Relaxed surfaces of C7Al4Si4 (P-3m1)

Miller indices refer to the conventional cell with roughly a = 3.2 Å, c = 18.4 Å. A slab's termination, or an adsorbate's site, needn't be the most stable one. Unless it was free, the lattice is the bulk crystal's, which may come from another functional.

A (0001) slab (4 Al, 7 C and 4 Si atoms), relaxed in r2SCAN:
15
Lattice="3.1898 0 0 -1.5949 2.7625 0 0 0 30.594" pbc="T T F"
Al 0 1.842 7.014
C 1.595 0.921 7.325
Si 1.595 0.921 9.212
C 0 0 9.839
Si 0 0 11.737
C 1.595 0.921 12.339
Al 1.595 0.921 14.291
C 0 0 15.297
Al 0 1.842 16.303
C 0 1.842 18.255
Si 0 0 18.857
C 0 0 20.755
Si 0 1.842 21.382
C 0 1.842 23.269
Al 1.595 0.921 23.58
